Relaxed surfaces of Ba3Na2O4 (P-3m1)

Miller indices refer to the conventional cell with roughly a = 3.8 Å, c = 13.2 Å. A slab's termination, or an adsorbate's site, needn't be the most stable one. Unless it was free, the lattice is the bulk crystal's, which may come from another functional.

A (0001) slab (3 Ba, 2 Na and 4 O atoms), relaxed in r2SCAN+rVV10 with the first 3 atoms held:
9
Lattice="3.8298 0 0 -1.9149 3.3167 0 0 0 27.3463" pbc="T T F"
O 1.915 1.106 12.004
Ba 0 0 13.673
O 0 2.211 15.342
Na 1.915 1.106 7.885
O 0 2.211 8.736
Ba 0 0 10.341
Ba 0 0 17.005
O 1.915 1.106 18.61
Na 0 2.211 19.461

A (10-12) slab (24 Ba, 16 Na and 32 O atoms), relaxed in r2SCAN+rVV10 with the first 30 atoms held:
72
Lattice="7.6595 0 0 0 14.676 0 0 0 27.6342" pbc="T T F"
O 0 3.404 12.104
O 3.83 3.404 12.104
O 1.915 10.689 12.077
O 5.745 10.689 12.077
Ba 0 8.707 12.312
Ba 3.83 8.707 12.312
Ba 1.915 1.471 12.364
Ba 5.745 1.471 12.364
O 1.915 6.775 12.572
O 5.745 6.775 12.572
O 0 14.166 12.599
O 3.83 14.166 12.599
Na 0 5.529 13.18
Na 3.83 5.529 13.18
Ba 0 11.678 13.817
Ba 3.83 11.678 13.817
Na 0 3.151 14.454
Na 3.83 3.151 14.454
O 0 9.19 15.035
O 3.83 9.19 15.035
O 1.915 1.905 15.062
O 5.745 1.905 15.062
Ba 1.915 7.208 15.271
Ba 5.745 7.208 15.271
Ba 0 14.648 15.322
Ba 3.83 14.648 15.322
O 0 5.275 15.531
O 3.83 5.275 15.531
O 1.915 12.667 15.558
O 5.745 12.667 15.558
Ba 0 14.612 8.331
Na 0 6.248 8.535
Na 3.83 6.121 8.579
O 1.934 4.967 9.199
O 5.725 4.967 9.199
Ba 1.932 10.18 9.312
Ba 5.727 10.18 9.312
O 0 12.367 9.256
Ba 3.83 2.81 9.366
Ba 0 3.252 9.494
O 3.83 11.832 9.499
O 1.741 1.184 9.625
O 5.918 1.184 9.625
O 3.83 8.311 9.648
O 0 8.276 9.686
Na 1.924 7.05 10.252
Na 5.735 7.05 10.252
Ba 2.015 13.125 10.898
Ba 5.645 13.125 10.898
Na 1.977 4.67 11.506
Na 5.682 4.67 11.506
Na 1.852 4.01 16.128
Na 5.807 4.01 16.128
Ba 1.815 10.23 16.736
Ba 5.844 10.23 16.736
Na 1.906 1.63 17.382
Na 5.754 1.63 17.382
O 3.83 0.404 17.948
O 0 0.369 17.986
O 2.089 7.496 18.009
O 5.571 7.496 18.009
Ba 3.83 5.428 18.14
O 0 11.524 18.136
Ba 0 5.87 18.268
Ba 1.898 13.175 18.322
Ba 5.762 13.175 18.322
O 1.895 3.713 18.435
O 5.764 3.713 18.435
O 3.83 10.988 18.378
Na 3.83 2.432 19.099
Na 0 2.559 19.056
Ba 3.83 8.744 19.303

A (10-11) slab (12 Ba, 8 Na and 16 O atoms), relaxed in r2SCAN+rVV10 with the first 14 atoms held:
36
Lattice="3.8298 0 0 1.9149 13.505 0 0 0 28.4084" pbc="T T F"
Na 1.915 3.696 11.871
O 1.915 6.004 12.456
Ba 3.83 11.061 12.597
O 3.83 2.613 12.737
Na 3.83 4.922 13.322
Ba 1.915 0.784 13.414
O 1.915 12.408 14.078
O 3.83 8.9 14.33
Ba 1.915 7.019 14.994
Na 3.83 2.881 15.086
O 3.83 5.19 15.671
Ba 1.915 10.247 15.812
O 1.915 1.799 15.952
Na 1.915 4.107 16.537
Ba 1.915 8.307 8.246
O 3.83 10.035 8.351
Na 3.83 4.395 8.676
O 3.83 6.664 9.238
Ba 1.915 11.484 9.408
O 1.915 3.37 9.585
Na 1.915 5.654 10.143
Ba 3.83 1.587 10.238
O 3.83 13.229 10.721
O 1.915 9.718 11.2
Ba 3.83 7.853 11.654
Ba 1.915 13.455 16.755
O 3.83 11.59 17.208
O 1.915 8.08 17.687
Ba 3.83 6.216 18.171
Na 1.915 2.15 18.265
O 1.915 4.433 18.824
Ba 3.83 9.824 19.001
O 3.83 1.139 19.17
Na 3.83 3.408 19.732
O 1.915 11.273 20.057
Ba 3.83 13.001 20.162

A (10-14) slab (15 Ba, 10 Na and 20 O atoms), relaxed in r2SCAN+rVV10 with the first 9 atoms held:
45
Lattice="3.8298 0 0 0 18.6383 0 0 0 25.9339" pbc="T T F"
O 1.915 0.219 12.559
O 1.915 9.581 12.602
Na 0 17.483 12.74
Ba 0 2.135 12.926
Ba 1.915 6.834 12.967
Ba 0 11.534 13.008
Na 0 14.824 13.194
O 1.915 4.088 13.332
O 1.915 13.45 13.375
Na 0 3.816 7.994
O 1.915 5.191 8.077
Ba 0 7.02 8.204
Ba 0 15.985 8.172
O 1.915 14.301 8.264
Na 0 0.574 8.509
Ba 1.915 11.598 8.459
O 1.915 18.042 8.7
O 1.915 8.965 8.781
O 0 2.55 10.087
O 0 11.839 10.149
Na 1.915 1.211 10.322
Ba 1.915 4.509 10.549
Ba 0 9.152 10.697
Ba 1.915 13.995 10.761
Na 1.915 17.173 10.771
O 0 6.467 10.954
O 0 15.79 11.042
O 0 16.517 14.892
O 0 7.202 14.979
Ba 0 4.517 15.237
Na 1.915 15.134 15.163
Ba 1.915 18.312 15.173
Ba 1.915 9.159 15.385
Na 1.915 12.458 15.612
O 0 1.83 15.785
O 0 11.119 15.847
O 1.915 4.704 17.153
O 1.915 14.265 17.234
Na 0 13.095 17.425
Ba 1.915 2.071 17.475
Ba 0 6.649 17.73
O 1.915 18.006 17.67
Ba 0 16.322 17.762
O 1.915 8.478 17.857
Na 0 9.853 17.94

A (0001) slab (6 Ba, 4 Na and 8 O atoms), relaxed in r2SCAN+rVV10 with the first 10 atoms held:
18
Lattice="3.8298 0 0 -1.9149 3.3167 0 0 0 40.4377" pbc="T T F"
Ba 0 0 13.673
O 0 2.211 15.342
Ba 0 0 17.003
O 1.915 1.106 18.61
Na 0 2.211 19.446
Na 1.915 1.106 20.991
O 0 2.211 21.828
Ba 0 0 23.435
O 1.915 1.106 25.095
Ba 0 0 26.765
Na 1.915 1.106 7.885
O 0 2.211 8.736
Ba 0 0 10.341
O 1.915 1.106 12.004
O 0 2.211 28.434
Ba 0 0 30.097
O 1.915 1.106 31.702
Na 0 2.211 32.553
